Relaxed structures from a DFT study of these cases:
- MoO2Cl2 adsorbed on a full inhibitor layer of acetylacetone (enol) (bound by Hacac + OH* → C5H7O2* + H2O; 4.1 per nm²) on amorphous MoO3 with 4.1 OH per nm² (a model of molybdenum's native oxide)
- the reaction [C5H7O2]* + MoO2Cl2 → Cl* + [C5H7O2]MoO2Cl* at a full inhibitor layer of acetylacetone (enol) (bound by Hacac + OH* → C5H7O2* + H2O; 4.1 per nm²) on amorphous MoO3 with 4.1 OH per nm² (a model of molybdenum's native oxide)
- MoO2Cl2 adsorbed on a full inhibitor layer of acetylacetone (enol) (bound by Hacac + OH* → C5H7O2* + H2O; 4.1 per nm²), less one molecule per cell, on amorphous MoO3 with 4.1 OH per nm² (a model of molybdenum's native oxide)
- the reaction O-H* + MoO2Cl2 → O-MoO2Cl* + HCl at a full inhibitor layer of acetylacetone (enol) (bound by Hacac + OH* → C5H7O2* + H2O; 4.1 per nm²), less one molecule per cell, on amorphous MoO3 with 4.1 OH per nm² (a model of molybdenum's native oxide)
- the reaction [C5H7O2]* + MoO2Cl2 → Cl* + [C5H7O2]MoO2Cl* at a full inhibitor layer of acetylacetone (enol) (bound by Hacac + OH* → C5H7O2* + H2O; 4.1 per nm²), less one molecule per cell, on amorphous MoO3 with 4.1 OH per nm² (a model of molybdenum's native oxide)

They can include metastable forms and reference structures, such as a clean host or a free molecule. Learned potentials proposed many of the starting structures, and made any amorphous part.

A slab (C30Cl2H42Mo25O83), relaxed in r2SCAN+rVV10 with the first 43 atoms held:
182
Lattice="13 0 0 -6.5 11.2583 0 0 0 30" pbc="T T F"
O -2.151 4.494 6
O -0.95 9.185 7.229
O 8.567 1.091 7.396
Mo -2.117 4.834 7.626
O -1.539 6.527 7.747
O 6.435 5.624 7.984
O 9.152 5.327 8.115
O -0.499 4.087 8.322
O 10.257 3.019 8.43
O 5.813 8.746 8.506
O 2.169 2.164 8.592
O 3.189 4.625 8.637
Mo -1.074 8.255 8.609
O 0.763 7.199 8.722
Mo 8.963 1.84 8.828
O 2.924 8.847 8.979
O 7.749 3.328 9.081
Mo 7.602 5.463 9.164
O -2.623 8.65 9.317
O 4.824 2.537 9.488
Mo 2.947 3.269 9.6
O 0.022 9.267 9.84
O 9.829 0.616 9.915
O -0.38 1.605 9.937
O 7.693 7.056 9.885
Mo 1.635 8.255 9.87
Mo -0.291 3.282 9.985
O -5.095 9.765 10.029
O 7.378 1.193 10.089
Mo 6.277 8.704 10.109
O -2.503 11.09 10.23
Mo 6.331 2.698 10.397
O 1.331 3.843 10.587
O 6.424 4.612 10.554
O -1.199 6.78 10.633
O 5.244 7.024 10.683
O 5.21 9.742 10.908
Mo -3.538 9.984 10.949
O 9.081 5.018 10.977
O -1.529 3.874 11.064
O 2.178 7.141 11.236
O 3.85 4.557 11.278
O 2.118 9.838 11.312
O 2.994 2.07 11.435
Mo 9.016 0.249 11.638
O 9.172 2.435 11.615
Mo 4.902 5.771 11.924
O 5.949 2.442 12.046
O -2.669 8.657 12.091
Mo 9.701 4.017 12.236
Mo -1.521 7.236 12.234
O -4.139 10.905 12.324
O 7.384 8.24 12.413
O 10.286 0.204 12.727
O 7.518 0.572 12.818
O 0.706 2.031 12.894
O 0.058 7.763 12.865
O -2.219 5.813 12.999
Mo 2.67 1.684 13.087
O 6.113 5.223 13.085
O 3.881 6.701 13.11
Mo 2.03 7.265 13.24
O 4.42 0.817 13.546
O 11.163 3.169 13.547
O 8.571 4.177 13.55
Mo 6.174 1.168 13.926
O 3.081 3.081 13.929
Mo 7.402 8.082 14.142
O 1.497 5.974 14.195
O 2.26 8.625 14.218
Mo -0.433 2.422 14.281
O 6.385 2.809 14.611
O 7.884 6.436 14.721
O 5.829 8.345 14.673
O 1.715 0.726 14.757
Mo 7.062 4.652 15.016
O -4.394 9.248 15.023
O 0.338 3.571 15.219
O 6.461 0.172 15.251
O 11.869 1.169 15.467
O 5.689 5.197 15.848
Mo -4.321 10.833 16.039
H 3.583 6.89 16.137
H 2.87 5.251 16.189
O -1.414 7.463 16.22
O -2.684 11.166 16.203
O 8.098 4.14 16.257
O 6.605 10.266 16.433
O 3.894 10.336 16.641
C 2.971 6.198 16.715
H 2.215 8.821 16.712
H 6.396 1.807 16.857
O -1.803 4.881 16.86
Mo 11.751 0 16.953
C 1.644 6.779 17.036
O 1.395 1.162 17.197
O 0.688 5.956 17.214
C 1.49 8.177 17.189
H 5.483 3.207 17.485
Mo -1.297 6.354 17.488
H 1.189 10.738 17.628
C 5.952 2.253 17.74
H 3.489 6.022 17.666
H 7.736 7.327 17.73
H -0.559 10.486 17.675
H 8.004 5.585 17.769
H 1.179 3.571 17.906
H 5.245 8.302 17.886
O 10.873 1.579 17.953
C 0.542 8.744 17.995
O -4.192 10.101 17.961
H 5.164 1.589 18.108
C 0.393 10.206 18.141
C 1.924 1.61 18.28
C 7.86 6.469 18.397
O 8.115 1.857 18.594
O -2.843 6.945 18.556
C 1.405 2.915 18.746
O -0.301 7.991 18.716
H 3.831 8.886 18.747
C 6.979 2.458 18.789
O 5.694 10.821 18.844
C 4.867 8.563 18.879
C -3.619 10.748 18.918
C 2.842 0.875 19.027
O 9.785 3.916 18.955
H 6.97 6.344 19.009
C 9.082 6.675 19.213
H 0.357 10.49 19.196
Mo 9.903 2.278 19.286
H 0.466 2.721 19.276
H 2.079 3.401 19.45
H 4.873 7.679 19.513
H -2.178 9.324 19.492
C 5.673 9.67 19.479
Cl -0.554 5.273 19.812
H 3.25 1.322 19.921
C 6.704 3.183 19.937
H 5.72 3.622 20.027
C -2.966 9.92 19.954
O 1.841 7.28 20.234
O 9.708 0.356 20.273
H -3.696 9.21 20.344
O 11.32 2.436 20.613
C 9.039 6.603 20.6
C 6.32 9.483 20.674
Mo 0.247 7.528 20.752
H -2.552 10.515 20.765
O 8.729 2.715 21.047
H 8.099 6.287 21.034
O 0.828 0.34 21.071
C 7.554 3.184 21.054
O -1.843 7.47 21.145
H 6.218 8.498 21.113
H 3.02 9.229 21.125
O 0.2 9.172 21.156
C 10.078 0.006 21.433
C -5.883 10.436 21.411
C -2.911 6.897 21.487
C 11.547 1.932 21.793
C 3.097 9.948 21.939
H 0.519 2.615 22.042
C 10.908 0.805 22.251
H 6.224 4.388 22.25
H 2.084 10.08 22.33
C 7.05 3.689 22.372
C -0.432 2.673 22.576
H -0.704 3.729 22.634
H -4.842 8.933 22.582
H 3.733 9.56 22.732
C -5.304 9.914 22.714
Cl 0.533 6.506 22.837
H 7.866 4.148 22.928
C -3.065 6.563 22.942
H 6.69 2.838 22.957
H -2.462 5.673 23.147
H -4.574 10.62 23.104
H 11.166 0.437 23.234
H 8.9 6.36 23.212
H 6.892 9.791 23.447
H -0.308 2.254 23.572
H -2.658 7.366 23.556

A slab (C25Cl2H36Mo25O82), relaxed in r2SCAN+rVV10 with the first 43 atoms held:
170
Lattice="13 0 0 -6.5 11.2583 0 0 0 32.5" pbc="T T F"
O -2.151 4.494 6
O -0.95 9.185 7.229
O 8.567 1.091 7.396
Mo -2.117 4.834 7.626
O -1.539 6.527 7.747
O 6.435 5.624 7.984
O 9.152 5.327 8.115
O -0.499 4.087 8.322
O 10.257 3.019 8.43
O 5.813 8.746 8.506
O 2.169 2.164 8.592
O 3.189 4.625 8.637
Mo -1.074 8.255 8.609
O 0.763 7.199 8.722
Mo 8.963 1.84 8.828
O 2.924 8.847 8.979
O 7.749 3.328 9.081
Mo 7.602 5.463 9.164
O -2.623 8.65 9.317
O 4.824 2.537 9.488
Mo 2.947 3.269 9.6
O 0.022 9.267 9.84
O 9.829 0.616 9.915
O -0.38 1.605 9.937
O 7.693 7.056 9.885
Mo 1.635 8.255 9.87
Mo -0.291 3.282 9.985
O -5.095 9.765 10.029
O 7.378 1.193 10.089
Mo 6.277 8.704 10.109
O -2.503 11.09 10.23
Mo 6.331 2.698 10.397
O 1.331 3.843 10.587
O 6.424 4.612 10.554
O -1.199 6.78 10.633
O 5.244 7.024 10.683
O 5.21 9.742 10.908
Mo -3.538 9.984 10.949
O 9.081 5.018 10.977
O -1.529 3.874 11.064
O 2.178 7.141 11.236
O 3.85 4.557 11.278
O 2.118 9.838 11.312
O 3.014 2.073 11.435
Mo 9.014 0.252 11.635
O 9.164 2.429 11.623
Mo 4.903 5.772 11.917
O -2.667 8.626 12.048
O 5.961 2.445 12.052
Mo 9.701 4.024 12.235
Mo -1.519 7.201 12.26
O 7.453 8.303 12.307
O -4.111 10.908 12.345
O 10.291 0.197 12.716
O 0.097 7.721 12.795
O 7.522 0.571 12.853
O 0.717 1.981 12.902
O -2.162 5.687 12.917
O 6.148 5.221 13.036
Mo 2.692 1.69 13.084
O 3.89 6.679 13.12
Mo 1.993 7.104 13.223
O 11.15 3.058 13.537
O 4.445 0.857 13.588
O 8.591 4.19 13.572
O 3.07 3.098 13.922
O 1.462 5.661 13.927
Mo 6.205 1.205 13.963
Mo 7.481 8.185 14.038
Mo -0.478 2.273 14.264
O 2.134 8.31 14.405
O 5.914 8.516 14.541
O 6.448 2.855 14.634
O 7.86 6.52 14.598
O 1.738 0.746 14.797
O -1.837 7.601 14.771
Mo 7.043 4.737 14.964
O -4.293 9.324 14.96
O 6.474 0.245 15.321
O 11.765 0.91 15.332
O 0.226 3.362 15.321
O 5.603 5.272 15.695
O -2.015 5.193 16
H 2.588 5.954 15.96
Mo -4.27 10.846 16.04
O 8.04 4.419 16.3
Mo -1.732 6.823 16.305
O -2.654 11.222 16.293
O 6.729 10.217 16.442
O 0.232 6.593 16.469
O 4.042 9.807 16.588
C 2.55 6.618 16.822
H 3.37 7.333 16.783
Mo 5.197 11.001 16.801
C 1.225 7.301 16.899
H 5.807 1.933 16.979
O -3.577 7.262 16.96
O 1.502 1.214 17.239
H 7.043 8.04 17.213
H 5.5 3.639 17.326
O -1.254 8.721 17.285
C 1.095 8.563 17.447
H 6.754 6.323 17.495
C -0.138 9.217 17.612
O 10.381 1.125 17.659
H 2.665 5.97 17.7
H 2 9.097 17.703
C 5.618 2.646 17.777
H 1.652 3.658 17.946
C 7.254 7.213 17.89
H -1.045 11.104 17.94
C 8.719 6.954 17.994
O -4.219 10.065 18.009
H 0.74 11.127 18.007
O 7.913 2.372 18.243
H 4.692 2.406 18.299
C -0.157 10.566 18.259
C 1.904 1.595 18.38
O 10.392 3.715 18.426
O -1.5 6.375 18.502
C 6.753 2.691 18.725
O 5.722 11.028 18.679
C 1.481 2.971 18.778
H 6.585 10.601 18.753
Mo 9.749 2.239 18.868
H 6.837 7.429 18.873
H 0.4 2.965 18.956
C -3.744 10.658 19.041
C 2.65 0.775 19.246
C 9.239 6.422 19.16
H -0.18 10.449 19.348
C -2.392 6.177 19.364
O 4.238 5.177 19.619
Cl 4.344 8.428 19.649
H -2.362 9.162 19.576
H 1.992 3.313 19.677
O 8.95 0.539 19.974
C 6.587 3.09 20.043
H 8.548 6.205 19.965
C -3.129 9.765 20.068
H 3.026 1.193 20.17
O 11.226 1.988 20.2
Cl 1.339 6.393 20.316
H 5.587 3.334 20.366
Mo 3.572 6.483 20.441
H -3.88 9.064 20.441
O 8.875 3.136 20.619
H -1.214 4.884 20.573
C -1.943 5.683 20.712
H 1.597 9.501 20.728
C 7.655 3.331 20.912
H -2.704 10.329 20.897
H 0.544 1.019 21.032
C 2.843 11.199 21.011
C 11.45 1.178 21.178
H -1.452 6.5 21.25
H -2.774 5.31 21.307
C 1.939 10.131 21.55
C 10.56 0.232 21.652
C -0.193 1.332 21.779
H -0.003 2.385 21.997
H 1.053 10.609 21.977
O 4.043 6.336 22.052
C 7.394 3.887 22.28
H 2.419 9.526 22.317
H 7.951 4.82 22.397
H 6.338 4.075 22.458
H 4.354 10.895 22.503
H -0.072 0.733 22.678
H 7.78 3.193 23.029

A slab (C25Cl2H36Mo25O82), relaxed in r2SCAN+rVV10 with the first 43 atoms held:
170
Lattice="13 0 0 -6.5 11.2583 0 0 0 32.5" pbc="T T F"
O -2.151 4.494 6
O -0.95 9.185 7.229
O 8.567 1.091 7.396
Mo -2.117 4.834 7.626
O -1.539 6.527 7.747
O 6.435 5.624 7.984
O 9.152 5.327 8.115
O -0.499 4.087 8.322
O 10.257 3.019 8.43
O 5.813 8.746 8.506
O 2.169 2.164 8.592
O 3.189 4.625 8.637
Mo -1.074 8.255 8.609
O 0.763 7.199 8.722
Mo 8.963 1.84 8.828
O 2.924 8.847 8.979
O 7.749 3.328 9.081
Mo 7.602 5.463 9.164
O -2.623 8.65 9.317
O 4.824 2.537 9.488
Mo 2.947 3.269 9.6
O 0.022 9.267 9.84
O 9.829 0.616 9.915
O -0.38 1.605 9.937
O 7.693 7.056 9.885
Mo 1.635 8.255 9.87
Mo -0.291 3.282 9.985
O -5.095 9.765 10.029
O 7.378 1.193 10.089
Mo 6.277 8.704 10.109
O -2.503 11.09 10.23
Mo 6.331 2.698 10.397
O 1.331 3.843 10.587
O 6.424 4.612 10.554
O -1.199 6.78 10.633
O 5.244 7.024 10.683
O 5.21 9.742 10.908
Mo -3.538 9.984 10.949
O 9.081 5.018 10.977
O -1.529 3.874 11.064
O 2.178 7.141 11.236
O 3.85 4.557 11.278
O 2.118 9.838 11.312
O 3.019 2.078 11.438
Mo 9.014 0.252 11.635
O 9.159 2.43 11.624
Mo 4.904 5.771 11.915
O 5.955 2.443 12.05
O -2.67 8.625 12.043
Mo 9.699 4.023 12.238
Mo -1.522 7.198 12.26
O 7.443 8.313 12.347
O -4.113 10.908 12.345
O 10.293 0.196 12.713
O 7.524 0.572 12.848
O 0.096 7.71 12.798
O 0.721 1.985 12.889
O -2.16 5.68 12.913
O 6.151 5.223 13.033
Mo 2.688 1.681 13.081
O 3.892 6.677 13.121
Mo 1.992 7.082 13.225
O 11.143 3.043 13.532
O 4.444 0.841 13.575
O 8.589 4.196 13.576
Mo 6.198 1.206 13.95
O 3.076 3.074 13.94
O 1.46 5.625 13.897
Mo 7.47 8.188 14.077
Mo -0.48 2.259 14.251
O 2.117 8.269 14.428
O 6.424 2.861 14.615
O 7.853 6.517 14.627
O 5.905 8.52 14.588
O -1.86 7.608 14.744
O 1.721 0.732 14.793
Mo 7.027 4.738 14.964
O -4.313 9.321 15.014
O 6.473 0.25 15.309
O 11.799 0.863 15.289
O 0.212 3.341 15.325
O 5.587 5.284 15.685
O -2.02 5.183 15.924
H 2.517 5.678 16.109
Mo -4.284 10.866 16.065
O 7.997 4.371 16.31
Mo -1.734 6.804 16.263
O -2.665 11.251 16.288
O 0.234 6.547 16.391
O 6.723 10.218 16.537
H 3.349 7.175 16.611
O 4.011 9.875 16.653
C 2.544 6.478 16.846
Mo 5.197 11.043 16.83
H 5.764 1.966 16.874
C 1.23 7.189 16.901
O -3.547 7.234 16.99
O 1.465 1.244 17.221
H 5.231 3.631 17.221
O -1.206 8.699 17.239
H 7.099 8.122 17.39
O 10.422 1.308 17.531
H 6.875 6.381 17.515
C 1.124 8.435 17.494
C -0.081 9.151 17.596
C 5.544 2.679 17.662
H 0.791 11.085 17.745
H 1.578 3.707 17.816
H 2.749 6.044 17.832
H 2.038 8.923 17.802
C 7.329 7.25 18.001
H -0.97 11.046 17.985
C 8.802 7.033 18.085
O -4.167 10.14 18.055
O 7.792 2.215 18.222
C -0.035 10.528 18.182
C 1.861 1.673 18.349
H 4.714 2.303 18.266
O 10.015 3.875 18.316
O -1.424 6.32 18.438
C 6.73 2.895 18.526
C 1.422 3.061 18.683
O 5.624 11.163 18.719
Mo 9.664 2.307 18.766
H 0.343 3.052 18.868
H 6.458 10.72 18.916
H 6.884 7.362 18.99
C -3.711 10.781 19.064
C 2.622 0.898 19.24
C -3.609 6.629 19.268
H 0.153 10.472 19.259
C -2.246 6.286 19.383
H 1.931 3.457 19.562
C 6.67 3.717 19.642
H -2.081 9.582 19.63
H 5.755 4.267 19.81
O 9.159 0.496 19.852
O 11.195 2.274 20.068
H 8.754 6.507 20.136
C -3.002 9.956 20.086
H 2.985 1.351 20.152
H -3.594 9.071 20.317
O 8.757 3.096 20.56
C 7.658 3.729 20.633
H 2.713 9.195 20.588
C -1.742 5.803 20.716
H -0.654 5.757 20.703
H -2.141 4.8 20.896
C 3.126 11.244 20.903
H -2.775 10.518 20.99
C 11.466 1.586 21.124
H 0.57 1.607 21.156
O 7.092 10.069 21.334
C 2.517 9.951 21.353
H 1.433 10.061 21.419
H -2.084 6.449 21.527
O 5.903 7.637 21.542
C 10.703 0.544 21.614
C -0.25 1.969 21.784
H -0.168 3.055 21.842
H 6.586 5.161 21.839
C 7.414 4.459 21.919
H 8.325 4.98 22.217
H 2.915 9.613 22.308
Mo 6.807 8.782 22.374
H 11.028 0.064 22.525
H 7.188 3.729 22.702
H -0.156 1.525 22.773
Cl -4.232 7.886 23.029
Cl 5.684 9.474 24.211

A slab (C25Cl2H36Mo25O82), relaxed in r2SCAN+rVV10 with the first 43 atoms held:
170
Lattice="13 0 0 -6.5 11.2583 0 0 0 32.5" pbc="T T F"
O -2.151 4.494 6
O -0.95 9.185 7.229
O 8.567 1.091 7.396
Mo -2.117 4.834 7.626
O -1.539 6.527 7.747
O 6.435 5.624 7.984
O 9.152 5.327 8.115
O -0.499 4.087 8.322
O 10.257 3.019 8.43
O 5.813 8.746 8.506
O 2.169 2.164 8.592
O 3.189 4.625 8.637
Mo -1.074 8.255 8.609
O 0.763 7.199 8.722
Mo 8.963 1.84 8.828
O 2.924 8.847 8.979
O 7.749 3.328 9.081
Mo 7.602 5.463 9.164
O -2.623 8.65 9.317
O 4.824 2.537 9.488
Mo 2.947 3.269 9.6
O 0.022 9.267 9.84
O 9.829 0.616 9.915
O -0.38 1.605 9.937
O 7.693 7.056 9.885
Mo 1.635 8.255 9.87
Mo -0.291 3.282 9.985
O -5.095 9.765 10.029
O 7.378 1.193 10.089
Mo 6.277 8.704 10.109
O -2.503 11.09 10.23
Mo 6.331 2.698 10.397
O 1.331 3.843 10.587
O 6.424 4.612 10.554
O -1.199 6.78 10.633
O 5.244 7.024 10.683
O 5.21 9.742 10.908
Mo -3.538 9.984 10.949
O 9.081 5.018 10.977
O -1.529 3.874 11.064
O 2.178 7.141 11.236
O 3.85 4.557 11.278
O 2.118 9.838 11.312
O 3.008 2.077 11.438
Mo 9.011 0.253 11.634
O 9.164 2.429 11.616
Mo 4.907 5.77 11.915
O -2.671 8.625 12.041
O 5.958 2.449 12.052
Mo 9.704 4.021 12.233
Mo -1.522 7.198 12.262
O 7.447 8.313 12.325
O -4.112 10.909 12.346
O 10.287 0.199 12.717
O 7.519 0.577 12.847
O 0.092 7.712 12.801
O 0.705 1.974 12.897
O -2.155 5.674 12.913
O 6.156 5.222 13.029
Mo 2.677 1.685 13.082
O 3.895 6.673 13.122
Mo 1.996 7.088 13.219
O 11.144 3.029 13.537
O 4.436 0.86 13.58
O 8.594 4.183 13.572
O 3.055 3.085 13.933
O 1.457 5.64 13.906
Mo 6.196 1.209 13.954
Mo 7.488 8.186 14.054
Mo -0.484 2.252 14.271
O 2.131 8.29 14.405
O 6.441 2.856 14.635
O 7.879 6.516 14.596
O 5.922 8.5 14.571
O -1.897 7.614 14.742
O 1.694 0.753 14.809
Mo 7.051 4.735 14.958
O -4.295 9.337 14.974
O 6.466 0.238 15.301
O 0.212 3.355 15.317
O 11.76 0.898 15.362
O 5.612 5.292 15.676
O -2.086 5.205 15.958
Mo -4.277 10.862 16.048
H 2.463 5.714 16.052
O 3.835 0.017 16.272
O 8.034 4.414 16.303
Mo -1.786 6.829 16.274
O 0.172 6.553 16.406
O 6.73 10.21 16.482
H 3.316 7.183 16.605
O 4.047 9.781 16.6
C 2.488 6.502 16.803
C 1.185 7.234 16.833
Mo 5.191 10.984 16.825
H 5.749 1.998 17.017
O -3.609 7.265 16.996
H 6.802 6.587 17.199
O -1.252 8.735 17.223
O 1.477 1.211 17.264
H 5.455 3.718 17.291
C 1.095 8.518 17.336
H 2.014 9.042 17.547
C -0.113 9.21 17.506
O 10.319 1.085 17.668
H 7.064 8.242 17.721
C 5.58 2.747 17.787
H 2.646 6.037 17.782
H 0.801 11.126 17.752
H -0.977 11.118 17.886
H 1.537 3.644 17.964
C 7.254 7.199 17.983
O -4.164 10.083 18.008
C 8.724 6.949 18.055
C -0.064 10.577 18.12
O 7.865 2.402 18.244
H 4.662 2.529 18.334
C 1.884 1.596 18.403
O 10.375 3.701 18.359
O -1.482 6.387 18.453
C 6.733 2.827 18.713
O 5.686 11.021 18.71
Mo 9.707 2.248 18.839
C 1.428 2.96 18.808
H 6.581 10.671 18.802
H 6.774 6.948 18.929
H 0.357 2.915 19.031
C -3.661 10.686 19.023
C -3.71 6.449 19.213
H 0.045 10.489 19.205
C 2.668 0.794 19.252
C -2.326 6.225 19.366
H -2.092 9.356 19.423
Cl 3.812 8.358 19.476
H 1.958 3.331 19.685
O 8.869 0.616 20.017
C 6.606 3.335 19.996
H 8.635 6.247 20.05
C -2.91 9.821 19.979
H 3.058 1.22 20.166
O 11.19 2.003 20.176
H 5.625 3.656 20.316
H -3.544 8.999 20.315
O 8.889 3.219 20.581
H -1.553 4.694 20.601
C -1.797 5.756 20.692
H -2.529 10.382 20.83
C 7.688 3.507 20.87
H -0.875 6.292 20.923
H 1.535 9.587 21.024
C 9.219 0.089 21.107
H 0.479 1.092 21.107
C 11.379 1.25 21.204
O 5.478 6.383 21.33
Mo 5.066 8.013 21.279
Cl 6.966 9.225 21.39
H -2.519 5.877 21.499
C 10.455 0.36 21.725
C 1.747 10.393 21.731
C -0.276 1.424 21.827
H 0.806 10.922 21.9
H -0.096 2.484 22.017
C 7.471 4.076 22.238
H 7.953 5.056 22.294
H 6.419 4.195 22.478
H 4.204 11.098 22.639
H -0.171 0.852 22.746
O 4.149 8.316 22.657
H 2.113 9.974 22.664
H 7.964 3.435 22.971

A slab (C25H36Mo24O80), relaxed in r2SCAN+rVV10 with the first 43 atoms held:
165
Lattice="13 0 0 -6.5 11.2583 0 0 0 30" pbc="T T F"
O -2.151 4.494 6
O -0.95 9.185 7.229
O 8.567 1.091 7.396
Mo -2.117 4.834 7.626
O -1.539 6.527 7.747
O 6.435 5.624 7.984
O 9.152 5.327 8.115
O -0.499 4.087 8.322
O 10.257 3.019 8.43
O 5.813 8.746 8.506
O 2.169 2.164 8.592
O 3.189 4.625 8.637
Mo -1.074 8.255 8.609
O 0.763 7.199 8.722
Mo 8.963 1.84 8.828
O 2.924 8.847 8.979
O 7.749 3.328 9.081
Mo 7.602 5.463 9.164
O -2.623 8.65 9.317
O 4.824 2.537 9.488
Mo 2.947 3.269 9.6
O 0.022 9.267 9.84
O 9.829 0.616 9.915
O -0.38 1.605 9.937
O 7.693 7.056 9.885
Mo 1.635 8.255 9.87
Mo -0.291 3.282 9.985
O -5.095 9.765 10.029
O 7.378 1.193 10.089
Mo 6.277 8.704 10.109
O -2.503 11.09 10.23
Mo 6.331 2.698 10.397
O 1.331 3.843 10.587
O 6.424 4.612 10.554
O -1.199 6.78 10.633
O 5.244 7.024 10.683
O 5.21 9.742 10.908
Mo -3.538 9.984 10.949
O 9.081 5.018 10.977
O -1.529 3.874 11.064
O 2.178 7.141 11.236
O 3.85 4.557 11.278
O 2.118 9.838 11.312
O 3.024 2.079 11.435
Mo 9.013 0.252 11.637
O 9.161 2.43 11.626
Mo 4.905 5.771 11.915
O 5.957 2.441 12.05
O -2.668 8.628 12.041
Mo 9.7 4.025 12.237
Mo -1.521 7.198 12.261
O 7.448 8.311 12.34
O -4.115 10.909 12.346
O 10.294 0.195 12.713
O 0.097 7.706 12.8
O 7.524 0.569 12.857
O 0.72 1.992 12.87
O -2.161 5.679 12.911
O 6.152 5.222 13.034
Mo 2.685 1.678 13.075
O 3.896 6.68 13.119
Mo 1.996 7.09 13.228
O 11.154 3.048 13.528
O 4.442 0.84 13.577
O 8.592 4.195 13.578
O 3.07 3.066 13.944
O 1.473 5.639 13.919
Mo 6.196 1.203 13.957
Mo 7.47 8.184 14.07
Mo -0.47 2.264 14.244
O 2.127 8.288 14.418
O 6.424 2.86 14.617
O 7.856 6.515 14.621
O 5.9 8.506 14.572
O -1.867 7.613 14.737
O 1.68 0.732 14.775
Mo 7.029 4.737 14.965
O -4.324 9.326 15.017
O 6.46 0.255 15.325
O 11.77 0.893 15.297
O 0.229 3.352 15.305
O 5.59 5.286 15.685
O -1.985 5.184 15.923
H 2.552 5.847 16.117
Mo -4.328 10.875 16.057
O 3.784 0.016 16.303
O 8 4.375 16.311
Mo -1.724 6.812 16.259
O 0.239 6.626 16.398
O 6.685 10.215 16.497
O 3.973 9.895 16.634
H 3.335 7.345 16.689
Mo 5.169 11.052 16.814
H 5.759 1.957 16.889
C 2.542 6.622 16.881
C 1.21 7.297 16.929
O -3.553 7.21 16.974
O 1.398 1.273 17.183
H 5.237 3.632 17.201
O -1.286 8.711 17.268
H 7.093 8.09 17.351
C 1.052 8.527 17.538
O 10.409 1.292 17.581
H 6.879 6.359 17.58
C -0.181 9.191 17.65
C 5.542 2.687 17.662
H 1.513 3.757 17.736
H 2.731 6.154 17.854
H 1.946 9.044 17.86
H 0.637 11.14 17.939
C 7.337 7.256 18.008
C 8.813 7.046 18.083
O -4.257 10.185 18.067
H -1.138 11.046 18.06
O 7.788 2.231 18.232
C 1.796 1.729 18.297
H 4.706 2.33 18.27
C -0.202 10.544 18.293
O 10.039 3.863 18.364
O -1.416 6.316 18.426
C 6.726 2.913 18.525
C 1.355 3.122 18.61
O 5.651 11.133 18.7
Mo 9.653 2.301 18.809
H 0.275 3.115 18.788
H 6.501 10.688 18.811
H 6.908 7.428 18.996
C -3.821 10.843 19.075
C 2.552 0.967 19.207
C -3.586 6.676 19.273
C -2.229 6.317 19.38
H -0.093 10.44 19.378
H 1.858 3.529 19.486
C 6.664 3.751 19.63
H -2.444 9.386 19.744
H 5.749 4.307 19.782
O 9.087 0.504 19.886
H 2.911 1.436 20.113
O 11.166 2.216 20.125
H 8.788 6.603 20.152
C -3.224 10.02 20.171
H 2.326 9.234 20.442
O 8.732 3.122 20.583
C 7.644 3.775 20.628
H -3.984 9.345 20.571
H -1.701 4.749 20.696
C -1.702 5.844 20.708
H -0.672 6.18 20.832
C 3.086 11.166 20.876
H 0.581 1.501 21.049
H -2.822 10.639 20.971
C 11.477 1.444 21.112
C 2.409 9.9 21.304
H -2.316 6.179 21.545
C 10.73 0.37 21.553
H 1.39 10.132 21.623
C -0.214 1.784 21.746
H 6.564 5.234 21.798
H -0.144 2.862 21.9
C 7.4 4.545 21.892
H 2.936 9.399 22.113
H 8.306 5.086 22.165
H 4.602 11.06 22.393
H -0.067 1.257 22.686
H 7.189 3.84 22.701
